Relaxed structures: amorphous SiO2/HfO2 with an oxide layer of 50% P and 50% Sr

Each slab has the added oxide between SiO2 below and HfO2 above. Learned potentials melted, quenched and relaxed it. DFT then relaxed only its middle, for up to 12 steps.

A slab (Hf24O110P4Si24Sr4), relaxed in r2SCAN:
166
Lattice="10.5 0 0 0 10.5 0 0 0 30" pbc="T T F"
O 7.79 6.24 5.378
O 4.939 6.402 5.429
O 10.41 6.859 5.368
O 6.233 4.165 5.603
O 9.533 4.225 5.708
O 0.733 9.463 5.739
O 2.525 7.428 5.753
O 2.498 0.951 5.918
Si 6.339 5.727 5.933
O 10.414 1.648 6.024
O 7.831 2.153 6
Si 9.263 5.832 5.96
Si 0.988 7.881 6.088
O 5.089 1.95 6.162
Si 1.001 0.464 6.366
Si 9.294 2.764 6.434
Si 6.422 2.822 6.47
Si 3.802 6.824 6.545
Si 3.625 1.691 6.829
O 2.949 3.075 7.316
O 6.349 5.993 7.54
O 4.55 7.909 7.51
O 3.467 5.588 7.578
O 9.305 6.053 7.585
O 0.857 7.606 7.691
O 1.061 4.887 7.927
O 0.977 0.293 7.971
O 7.126 8.416 8.014
O 3.947 0.714 8.063
O 9.174 3.035 8.057
O 6.599 3.22 8.057
Si 2.572 4.368 8.19
Si 5.906 7.375 8.245
Si 0.24 6.236 8.32
O 9.079 9.995 8.703
O 6.504 0.295 8.808
Si 7.905 3.385 9.034
Si 7.565 9.588 9.034
Si 0.052 10.42 9.22
Si 4.969 0.544 9.277
O 2.702 3.906 9.748
O 8.047 4.816 9.848
O 5.662 7.179 9.83
O 0.305 6.43 9.895
O 0.787 9.28 10.099
O 4.452 9.764 10.118
O 10.388 1.212 10.166
O 4.896 1.828 10.252
O 7.785 2.337 10.268
O 7.438 9.003 10.555
Si 6.439 7.828 11.103
Si 2.371 3.723 11.343
Si 8.16 5.293 11.428
Si 0.527 6.186 11.484
Si 0.103 1.439 11.748
O 7.299 6.625 11.746
Si 1.153 9.107 11.666
Si 4.193 9.549 11.704
O 1.24 2.612 11.805
O 1.786 5.188 11.754
Si 4.779 1.926 11.873
Si 7.738 2.493 11.881
O 9.682 5.423 11.91
O 2.734 8.937 11.933
O 3.759 3.2 12.08
O 0.566 7.672 12.158
O 5.379 8.505 12.153
O 7.571 4.062 12.319
O 4.202 0.506 12.428
O 6.316 1.944 12.449
O 9.156 1.864 12.403
O 0.595 10.49 12.389
O 2.125 6.091 14.339
O 8.504 5.943 14.474
O 4.707 6.461 14.606
Sr 6.404 4.641 14.866
O 4.732 2.819 15.093
P 3.275 6.665 15.14
O 9.372 3.202 15.45
O 3.093 8.171 15.453
O 8.759 8.323 15.466
O 5.513 0.442 15.636
P 8.646 6.825 15.685
Sr 1.025 4.502 15.825
Sr 5.618 8.566 15.809
P 4.644 1.625 16.006
Sr 0.751 8.948 16.09
O 3.201 1.132 16.334
O 10.108 0.987 16.493
O 7.613 1.706 16.537
P 9.077 2.154 16.477
O 3.209 5.881 16.51
O 9.969 6.406 16.489
O 7.276 6.527 16.492
O 5.046 2.11 17.526
O 9.304 2.711 17.957
O 1.529 7.541 18.201
O 5.101 7.561 18.158
O 1.542 10.209 18.239
Hf 6.75 0.945 18.335
O 1.607 2.256 18.328
O 1.47 4.996 18.319
O 5.177 5.053 18.334
O 5.087 10.238 18.299
O 8.607 7.671 18.395
O 8.581 0.015 18.465
Hf 3.263 1.02 18.455
O 8.565 5.14 18.456
Hf 3.345 6.307 18.504
Hf 6.883 6.398 18.61
Hf 10.463 1.059 18.677
Hf 10.283 6.398 18.665
O 6.87 2.57 19.506
O 3.563 2.529 19.807
Hf 1.615 3.663 19.814
Hf 8.667 3.723 19.822
Hf 5.159 3.776 19.826
Hf 1.602 8.871 19.832
Hf 5.072 8.9 19.828
Hf 8.568 9.011 19.868
O 3.341 7.753 20.003
O 6.798 7.799 20.1
O 10.361 7.795 20.148
O 10.34 2.506 20.16
O 3.339 5.043 20.218
O 3.293 10.31 20.219
O 6.782 10.346 20.243
O 6.858 5.035 20.322
O 10.353 5.047 20.294
O 10.395 10.291 20.297
O 1.597 3.915 21.947
O 5.095 3.914 21.947
O 8.596 3.914 21.948
O 1.594 9.165 21.948
O 5.096 9.165 21.95
O 8.596 9.165 21.95
O 1.597 1.19 22.143
O 5.098 1.189 22.142
O 8.595 1.188 22.147
O 1.599 6.44 22.14
O 5.095 6.439 22.143
O 8.597 6.438 22.146
Hf 3.346 0.077 22.432
Hf 6.846 0.075 22.436
Hf 10.346 0.075 22.434
Hf 3.347 5.325 22.431
Hf 6.845 5.326 22.431
Hf 10.348 5.326 22.431
Hf 1.598 2.662 23.53
Hf 5.097 2.66 23.53
Hf 8.596 2.661 23.532
Hf 1.598 7.91 23.53
Hf 5.096 7.91 23.532
Hf 8.597 7.91 23.532
O 3.346 3.954 23.903
O 6.842 3.953 23.902
O 10.347 3.952 23.901
O 3.342 9.204 23.902
O 6.846 9.203 23.907
O 10.346 9.2 23.905
O 3.348 1.513 23.956
O 6.846 1.513 23.961
O 10.347 1.513 23.957
O 3.347 6.763 23.959
O 6.845 6.764 23.956
O 10.35 6.761 23.956

A slab (Hf24O110P4Si24Sr4), relaxed in r2SCAN:
166
Lattice="10.5 0 0 0 10.5 0 0 0 30" pbc="T T F"
O 8.519 3.264 5.547
O 7.074 5.351 5.476
O 4.987 6.878 5.636
O 9.658 9.838 5.668
O 0.181 1.954 5.815
O 0.359 4.674 5.828
O 10.15 7.222 5.839
O 5.812 2.971 5.914
O 2.232 6.563 5.906
O 7.643 7.976 5.917
O 3.707 4.437 5.951
Si 7.146 3.866 6.144
Si 6.57 6.749 6.126
Si 9.993 3.36 6.239
Si 3.713 6.039 6.299
Si 9.18 8.419 6.343
Si 0.732 6.16 6.407
Si 0.029 0.477 6.467
O 3.584 1.677 6.559
Si 4.358 3.107 6.648
O 1.559 10.446 6.675
Si 2.772 0.63 7.518
O 6.54 6.491 7.715
O 9.819 3.483 7.85
O 7.267 3.893 7.769
O 9.779 0.637 7.911
O 3.912 6.239 7.903
O 0.684 6.24 8.037
O 9.44 8.628 7.962
O 3.672 9.899 8.119
O 4.418 3.445 8.218
O 2.139 1.494 8.746
Si 8.556 4.02 8.724
Si 5.299 6.483 8.727
O 8.817 5.601 9.047
Si 9.726 9.904 8.988
O 5.214 8.012 9.336
Si 10.301 6.176 9.447
O 0.686 9.415 9.501
Si 4.392 9.391 9.493
Si 4.642 3.958 9.722
O 5.51 5.333 9.818
O 8.512 9.973 10.044
O 8.735 3.224 10.102
O 5.276 0.099 10.157
Si 1.929 1.614 10.371
O 5.541 2.779 10.363
O 3.224 4.338 10.375
O 0.793 5.357 10.43
O 9.814 7.318 10.532
O 3.175 9.089 10.51
O 1.054 2.887 10.794
Si 1.638 9.387 10.812
Si 4.933 1.443 11.026
O 3.371 1.732 11.019
Si 1.794 4.321 11.159
O 1.348 0.4 11.289
Si 8.814 2.733 11.607
Si 8.543 10.242 11.65
O 9.238 1.188 11.689
O 1.272 8.252 11.892
Si 10.195 7.732 12.072
O 7.31 3.039 12.174
O 9.413 9.124 12.38
O 7.172 10.24 12.492
O 5.243 1.368 12.596
O 1.991 4.515 12.72
O 9.455 3.243 13.1
O 10.191 6.858 13.38
Si 6.327 0.656 13.538
Si 7.889 3.079 13.701
Sr 2.216 6.775 13.727
O 3.56 8.798 14.218
O 7.311 1.702 14.332
O 7.405 4.42 14.412
Sr 1.506 2.805 14.592
O 5.52 10.284 14.618
O 3.157 0.771 14.915
P 3.964 10.013 15.02
O 6.103 6.309 15.269
P 6.956 5.121 15.723
O 9.986 2.022 15.76
Sr 9.401 7.826 15.751
O 2.027 4.944 15.92
O 1.245 7.305 16.027
O 8.216 5.613 16.443
O 4.215 9.528 16.499
O 10.499 10.139 16.541
O 3.633 6.671 16.63
O 6.278 4.154 16.663
P 2.139 6.272 16.669
Hf 5.45 7.741 16.656
O 7.23 8.62 16.664
P 9.671 0.941 16.755
O 8.179 0.666 16.969
O 10.168 1.304 18.22
Sr 4.191 4.494 18.178
O 1.832 6.097 18.2
O 5.975 6.335 18.194
Hf 7.291 9.814 18.324
O 2.326 0.74 18.516
O 5.664 0.678 18.495
O 1.91 3.488 18.452
Hf 7.619 5.024 18.533
O 2.31 8.696 18.451
O 5.47 8.674 18.453
O 9.416 6.225 18.609
O 9.253 9.133 18.617
Hf 0.682 9.899 18.716
O 9.114 3.633 18.843
Hf 3.913 9.985 18.839
Hf 0.406 4.634 19.052
O 6.484 3.594 19.291
Hf 5.7 1.976 20.043
Hf 9.427 1.995 20.043
Hf 2.265 2.17 19.971
O 4.015 3.079 20.034
Hf 2.308 7.329 20.031
Hf 5.659 7.313 20.048
Hf 9.188 7.593 20.044
O 7.355 8.567 20.069
O 0.555 8.457 20.231
O 7.65 0.967 20.311
O 3.999 6.009 20.348
O 0.475 0.633 20.447
O 7.496 5.992 20.404
O 3.967 8.538 20.357
O 3.999 0.646 20.521
O 0.499 3.225 20.52
O 0.715 5.916 20.54
O 2.283 1.861 22.137
O 5.788 1.857 22.137
O 9.285 1.86 22.14
O 2.282 7.112 22.139
O 5.787 7.108 22.134
O 9.288 7.109 22.134
O 2.286 4.582 22.334
O 5.786 4.58 22.327
O 9.287 4.581 22.336
O 2.285 9.833 22.336
O 5.787 9.83 22.33
O 9.285 9.832 22.331
Hf 0.534 0.447 22.623
Hf 4.036 0.445 22.619
Hf 7.536 0.447 22.621
Hf 0.536 5.697 22.622
Hf 4.036 5.696 22.618
Hf 7.536 5.695 22.617
Hf 2.286 3.109 23.723
Hf 5.785 3.11 23.72
Hf 9.285 3.109 23.727
Hf 2.284 8.36 23.724
Hf 5.786 8.358 23.72
Hf 9.285 8.359 23.72
O 0.535 1.815 24.098
O 4.035 1.813 24.092
O 7.536 1.815 24.096
O 4.037 4.255 24.145
O 7.532 4.257 24.147
O 0.533 7.064 24.097
O 4.037 7.062 24.093
O 7.537 7.064 24.09
O 0.533 9.507 24.148
O 4.036 9.504 24.147
O 7.534 9.506 24.147
O 0.536 4.258 24.15

A slab (Hf24O110P4Si24Sr4), relaxed in r2SCAN:
166
Lattice="10.5 0 0 0 10.5 0 0 0 30" pbc="T T F"
O 1.726 0.815 5.419
O 8.563 4.352 5.473
O 9.904 9.843 5.54
O 4.494 1.259 5.618
O 8.873 7.211 5.553
O 7.326 1.817 5.743
O 9.898 2.016 5.777
O 2.766 3.223 5.801
O 5.592 3.574 6.024
Si 0.227 0.651 6.082
Si 2.967 1.622 6.112
Si 8.208 5.837 6.129
O 6.58 5.995 6.082
Si 8.563 2.838 6.159
Si 5.797 2.002 6.286
O 1.761 5.754 6.305
Si 9.53 8.482 6.368
Si 2.728 4.519 6.754
Si 5.654 4.928 6.89
O 0.451 7.987 6.922
O 4.114 5.325 7.016
Si 1.43 6.865 7.456
O 8.553 8.902 7.581
O 0.432 0.506 7.697
O 2.876 1.287 7.706
O 8.64 5.703 7.7
O 8.455 3.114 7.772
O 5.712 1.647 7.857
O 2.737 7.598 8.086
O 2.188 3.916 8.169
O 6.353 4.644 8.336
Si 7.969 4.474 8.546
Si 1.719 0.686 8.681
O 0.811 6.047 8.708
O 6.681 10.021 8.999
Si 8.082 9.222 9.079
Si 6.022 0.981 9.298
O 2.228 9.807 9.313
Si 1.695 4.854 9.379
Si 2.833 8.356 9.513
O 1.265 1.619 9.892
O 7.798 7.816 9.902
O 8.46 4.596 10.048
O 4.382 8.351 10.041
O 9.181 9.978 10.002
O 7.12 1.873 10.104
O 4.69 0.848 10.229
O 3.009 5.38 10.224
O 0.725 4.206 10.448
O 1.998 7.666 10.757
O 9.675 2.109 11.113
Si 8.117 1.973 11.382
Si 0.868 1.508 11.496
Si 2.678 6.366 11.492
Si 7.652 7.645 11.504
Si 8.384 4.727 11.643
Si 4.697 8.322 11.643
Si 9.253 10.04 11.629
Si 4.033 0.768 11.739
O 2.438 0.912 11.907
O 7.579 6.097 11.978
O 6.266 8.293 12.014
O 0.181 0.07 12.127
O 7.581 3.377 12.123
Si 0.724 4.306 12.064
O 8.023 0.52 12.192
O 4.01 6.95 12.231
O 8.821 8.561 12.227
O 4.155 9.681 12.309
O 9.749 4.829 12.462
O 1.728 5.527 12.488
O 1.083 2.818 12.556
O 4.732 1.676 12.822
Sr 5.557 3.646 13.68
Sr 2.897 0.262 14.525
O 3.514 4.567 14.491
O 7.129 2.117 14.609
Sr 7.498 9.85 14.679
O 9.546 2.742 15.111
O 5.19 10.026 15.365
O 2.564 2.474 15.623
P 8.115 2.503 15.68
P 2.804 4.027 15.682
O 1.322 4.468 15.927
O 7.688 7.866 15.946
O 1.564 8.789 15.982
O 0.705 0.603 16.207
O 7.721 3.769 16.448
O 8.294 1.186 16.531
Hf 0.523 2.662 16.474
P 0.645 9.667 16.781
P 4.995 10.132 16.871
O 3.502 0.098 17.03
O 3.586 4.366 16.977
O 9.728 9.206 17.007
O 5.88 0.653 17.567
O 5.129 8.8 17.611
Hf 8.269 7.625 17.693
O 9.734 2.893 18.024
O 9.546 5.951 18.037
Sr 2.934 7.797 18.027
O 1.256 9.774 18.275
O 1.606 2.512 18.353
O 6.984 6.042 18.357
Hf 7.86 0.771 18.497
Hf 8.265 4.396 18.474
O 7.462 9.323 18.634
O 7.121 2.647 18.682
O 1.78 5.812 18.657
Hf 2.827 0.771 18.873
Hf 2.896 4.148 18.908
O 4.032 2.301 19.125
O 9.6 7.907 19.611
O 9.533 0.728 19.707
O 4.555 7.499 19.733
Hf 0.222 6.152 19.835
O 3.944 10.093 19.816
Hf 0.174 2.575 19.944
O 4.529 4.551 19.914
Hf 5.726 9.21 19.853
Hf 5.729 2.684 20.074
O 9.613 4.342 20.086
Hf 5.852 6.098 20.058
Hf 0.186 9.445 20.113
O 6.624 0.749 20.361
O 1.504 0.807 20.468
O 1.64 4.012 20.512
O 6.985 4.31 20.503
O 1.473 7.855 20.466
O 6.947 7.731 20.607
O 0.408 2.502 22.139
O 5.658 2.502 22.145
O 0.406 6.004 22.14
O 5.655 6.005 22.145
O 0.405 9.502 22.14
O 5.654 9.503 22.146
O 2.937 2.503 22.339
O 8.185 2.504 22.342
O 2.934 6.003 22.339
O 8.183 6.006 22.343
O 2.933 9.503 22.34
O 8.182 9.504 22.343
Hf 1.822 0.754 22.623
Hf 7.072 0.754 22.631
Hf 1.823 4.252 22.624
Hf 7.073 4.254 22.629
Hf 1.821 7.753 22.624
Hf 7.07 7.755 22.632
Hf 4.408 2.502 23.729
Hf 9.66 2.503 23.727
Hf 4.406 6.002 23.73
Hf 9.659 6.004 23.727
Hf 4.405 9.503 23.73
Hf 9.659 9.503 23.727
O 0.454 0.754 24.095
O 5.702 0.753 24.102
O 0.454 4.251 24.095
O 5.703 4.253 24.099
O 0.454 7.754 24.098
O 5.702 7.753 24.105
O 3.261 0.754 24.152
O 8.513 0.754 24.155
O 3.262 4.253 24.153
O 8.515 4.256 24.155
O 3.261 7.753 24.151
O 8.514 7.755 24.156

A slab (Hf24O110P4Si24Sr4), relaxed in r2SCAN:
166
Lattice="10.5 0 0 0 10.5 0 0 0 30" pbc="T T F"
O 9.453 1.031 5.401
O 2.692 1.472 5.413
O 0.976 9.902 5.393
O 3.265 4.152 5.636
O 9.105 8.671 5.599
O 3.424 9.337 5.586
O 4.354 6.725 5.659
O 8.498 3.562 5.782
Si 9.963 10.041 5.912
O 0.69 3.065 6.031
Si 2.359 10.477 6.008
O 5.934 4.643 6.071
O 8.193 6.123 6.126
Si 9.647 2.476 6.196
Si 2.338 2.895 6.163
Si 4.397 5.188 6.274
Si 4.208 8.184 6.406
Si 7.524 4.675 6.511
Si 8.807 7.499 6.732
O 5.645 8.907 6.684
O 9.979 10.101 7.534
O 2.252 0.192 7.64
O 10.143 7.243 7.596
O 2.799 2.696 7.72
O 9.347 2.107 7.759
O 3.961 5.355 7.842
O 3.351 7.867 7.759
O 7.769 8.031 7.839
O 7.481 0.161 7.886
Si 6.704 9.219 7.869
O 7.533 4.379 8.097
Si 9.003 0.622 8.316
Si 2.952 1.328 8.584
Si 3.072 6.487 8.594
O 1.5 6.109 8.728
O 4.458 0.77 8.848
Si 0.14 7.021 9.082
O 5.929 9.166 9.273
Si 7.916 5.189 9.528
O 9.302 6.126 9.559
O 1.928 0.742 9.852
O 9.102 0.742 9.871
O 6.499 5.91 9.935
O 0.635 8.46 9.85
Si 5.361 10.487 9.991
O 3.832 6.428 10.053
Si 1.208 9.888 10.588
O 6.489 0.909 10.684
O 8.204 4.127 10.732
Si 5.095 5.62 10.709
O 4.843 3.984 10.827
Si 9.624 1.256 11.299
O 10.296 2.749 11.334
O 4.584 9.925 11.265
O 0.125 0.051 11.617
O 2.288 9.531 11.742
O 3.546 1.762 11.755
Si 9.385 4.007 11.842
O 10.127 5.471 12.027
Si 4.563 2.991 12.107
O 8.433 7.443 12.122
Si 3.458 0.14 12.175
Si 6.823 0.991 12.3
O 8.409 1.309 12.338
O 5.171 6.153 12.271
O 5.9 2.299 12.773
P 9.56 6.757 12.809
O 3.962 3.986 13.244
O 0.234 7.563 13.217
O 8.908 3.698 13.35
O 6.542 10.328 13.351
Si 4.459 5.514 13.601
O 3.512 0.005 13.743
O 8.84 6.154 14.137
Sr 6.974 7.972 14.175
Sr 2.132 8.478 14.218
O 3.311 6.362 14.324
Si 9.024 4.609 14.696
O 5.527 5.424 14.843
O 0.156 4.641 15.122
Sr 5.233 0.646 15.192
O 8.136 4.059 15.835
O 5.233 8.712 15.8
O 2.37 4.507 16.209
Hf 4.162 5.426 16.339
O 8.247 8.441 16.302
O 2.911 9.346 16.414
P 0.899 4.82 16.473
O 7.239 0.223 16.787
P 4.157 8.647 16.883
Sr 8.778 2.212 17.043
O 0.723 6.248 17.02
O 3.879 7.149 17.257
P 8.192 9.582 17.253
O 0.319 3.762 17.427
O 4.982 4.231 17.595
O 9.584 10.184 17.609
O 4.699 9.273 18.204
O 7.524 9.212 18.682
O 4.682 1.666 18.924
O 7.438 4.642 18.877
O 7.2 1.743 19.019
Hf 0.892 6.899 19.028
O 1.906 8.768 19.009
O 1.859 1.626 19.108
O 9.942 1.822 19.12
O 2.115 5.15 19.08
Hf 5.87 0.087 19.237
Hf 5.894 3.408 19.157
Hf 0.523 10.438 19.364
Hf 0.609 3.524 19.524
O 10.103 5.471 19.621
O 9.975 8.241 19.579
O 4.316 7.02 20.408
Hf 3.257 1.702 20.483
O 4.392 3.652 20.496
Hf 8.336 5.091 20.527
Hf 8.512 1.753 20.611
Hf 3.303 5.345 20.648
Hf 3.205 8.675 20.563
Hf 8.365 8.75 20.571
O 4.381 10.353 20.637
O 9.589 10.468 20.768
O 9.616 3.442 20.929
O 1.791 6.963 21.003
O 7.523 6.951 20.98
O 1.825 10.434 21.034
O 7.038 10.412 20.976
O 1.916 3.403 21.07
O 7.054 3.393 21.074
O 3.019 1.692 22.696
O 8.27 1.691 22.698
O 3.019 5.186 22.694
O 8.268 5.188 22.699
O 3.017 8.691 22.692
O 8.266 8.689 22.697
O 0.491 1.694 22.892
O 5.741 1.687 22.886
O 0.489 5.19 22.89
O 5.74 5.184 22.891
O 0.489 8.691 22.892
O 5.739 8.685 22.888
Hf 1.608 3.442 23.18
Hf 6.859 3.436 23.179
Hf 1.603 6.94 23.176
Hf 6.854 6.936 23.18
Hf 1.605 10.442 23.178
Hf 6.856 10.437 23.179
Hf 4.273 1.685 24.279
Hf 9.522 1.691 24.283
Hf 4.27 5.183 24.28
Hf 9.521 5.188 24.283
Hf 4.268 8.685 24.277
Hf 9.518 8.689 24.282
O 2.974 6.941 24.647
O 0.17 3.442 24.709
O 2.978 3.44 24.655
O 5.42 3.432 24.705
O 8.227 3.439 24.656
O 0.166 6.938 24.705
O 5.415 6.934 24.703
O 8.223 6.942 24.654
O 0.166 10.441 24.703
O 2.975 10.437 24.651
O 5.417 10.436 24.701
O 8.224 10.44 24.654

A slab (Hf24O110P4Si24Sr4), relaxed in r2SCAN:
166
Lattice="10.5 0 0 0 10.5 0 0 0 30" pbc="T T F"
O 9.097 1.572 5.334
O 8.231 4.339 5.423
O 7.171 6.848 5.425
O 8.261 9.441 5.48
O 0.413 10.182 5.724
Si 9.341 0.075 5.986
Si 8.939 3.014 6.126
O 5.529 4.785 6.095
Si 7.1 5.345 6.105
Si 7.196 8.347 6.112
O 5.653 8.899 6.13
O 3.192 10.084 6.075
O 5.599 0.946 6.309
O 2.897 3.779 6.548
O 10.487 3.394 6.637
Si 4.717 10.113 6.695
Si 1.708 10.411 6.707
O 1.726 1.472 7.146
O 7.702 2.66 7.15
Si 1.526 3.075 7.211
Si 4.393 4.19 7.153
Si 6.295 1.896 7.447
O 9.164 0.213 7.603
O 7.702 8.119 7.642
O 7.541 5.536 7.664
O 5.116 2.912 7.849
O 1.435 9.415 7.964
O 4.487 10.1 8.304
O 4.138 5.215 8.386
O 6.744 0.899 8.638
Si 7.386 6.855 8.608
O 1.603 3.578 8.744
Si 8.28 0.438 8.924
O 5.848 6.997 9.107
O 8.988 1.704 9.637
Si 1.507 9.358 9.571
Si 4.987 5.748 9.667
O 8.344 6.769 9.878
Si 4.356 10.054 9.905
O 0.498 5.65 9.976
O 0.636 8.114 10.005
O 8.141 9.758 10.015
Si 1.084 4.161 10.142
O 3.004 9.186 10.14
O 0.801 0.12 10.314
O 5.908 4.639 10.476
O 4.087 1.031 10.56
O 5.606 9.405 10.63
O 3.988 6.375 10.748
O 10.409 3.381 10.89
Si 0.556 6.892 11.009
Si 9.177 2.369 11.072
O 2.404 4.29 11.076
Si 7.068 9.659 11.293
O 7.835 3.1 11.547
Si 8.288 6.962 11.493
Si 2.966 5.648 11.745
Si 0.751 0.629 11.845
Si 6.85 4.345 11.791
Si 3.483 1.322 12.028
O 1.914 1.724 11.976
O 1.79 6.697 12.039
O 9.806 7.104 11.987
O 7.441 8.214 11.981
O 9.789 1.27 12.153
O 7.713 5.636 12.157
O 7.208 0.262 12.389
O 4.177 2.548 12.753
O 3.522 10.402 12.871
O 1.028 9.986 13.002
O 3.665 5.229 13.13
O 6.057 4.131 13.198
Si 4.49 3.874 13.597
P 2.403 9.944 13.924
Sr 8.658 10.314 14.231
O 2.633 8.546 14.357
O 2.283 0.533 14.938
O 4.264 3.826 15.142
O 9.177 3.986 15.238
Sr 2.911 6.351 15.495
O 8.836 8.236 15.587
O 1.157 4.582 15.714
O 7.685 1.182 15.94
Sr 6.775 4.404 15.862
P 10.336 3.983 16.186
Sr 2.808 2.327 16.386
O 5.163 6.138 16.641
O 0.31 6.959 16.626
O 0.268 2.559 16.712
P 9.877 8.194 16.656
O 5.637 2.301 16.843
O 0.165 9.52 16.758
P 6.557 1.047 16.899
O 5.809 10.216 16.856
O 9.767 4.581 17.596
O 9.319 8.089 18.177
O 4.088 8.043 18.445
O 6.972 1.161 18.452
O 4.138 4.294 18.495
O 6.721 4.486 18.531
Hf 5.303 6.237 18.522
O 1.596 1.017 18.558
O 6.622 7.924 18.64
O 4.332 0.99 18.707
O 9.577 0.967 18.704
O 1.464 4.471 18.651
Hf 0.305 6.189 18.662
Hf 0.238 2.667 18.807
O 1.362 7.974 18.762
Hf 5.31 9.582 18.842
Hf 0.26 9.813 18.86
Hf 5.355 2.777 18.99
O 9.184 6.141 19.874
Hf 8.007 7.931 20.043
Hf 8.163 0.954 20.131
O 9.176 2.971 20.069
Hf 2.831 4.478 20.137
Hf 7.903 4.546 20.149
Hf 2.818 7.935 20.127
Hf 2.874 0.961 20.166
O 3.935 6.206 20.18
O 9.214 9.603 20.271
O 3.954 9.663 20.393
O 3.958 2.743 20.487
O 6.698 9.815 20.451
O 1.408 2.681 20.553
O 6.693 2.706 20.572
O 1.401 6.189 20.558
O 6.723 6.236 20.608
O 1.438 9.813 20.571
O 2.575 0.978 22.231
O 7.827 0.986 22.237
O 2.577 4.482 22.232
O 7.827 4.476 22.237
O 2.576 7.98 22.236
O 7.826 7.98 22.236
O 0.048 0.98 22.426
O 5.299 0.981 22.426
O 0.049 4.481 22.428
O 5.299 4.479 22.43
O 0.048 7.981 22.43
O 5.3 7.979 22.431
Hf 1.163 2.731 22.712
Hf 6.416 2.73 22.723
Hf 1.164 6.231 22.718
Hf 6.413 6.229 22.72
Hf 1.164 9.73 22.716
Hf 6.414 9.732 22.718
Hf 3.827 0.979 23.816
Hf 9.079 0.98 23.821
Hf 3.827 4.478 23.819
Hf 9.079 4.479 23.821
Hf 3.828 7.979 23.82
Hf 9.078 7.98 23.82
O 2.533 2.731 24.186
O 4.974 2.728 24.245
O 7.784 2.733 24.2
O 10.227 2.729 24.241
O 2.533 6.23 24.193
O 4.975 6.228 24.244
O 7.784 6.231 24.193
O 10.226 6.23 24.244
O 2.533 9.734 24.191
O 4.974 9.729 24.242
O 7.784 9.734 24.191
O 10.226 9.73 24.244
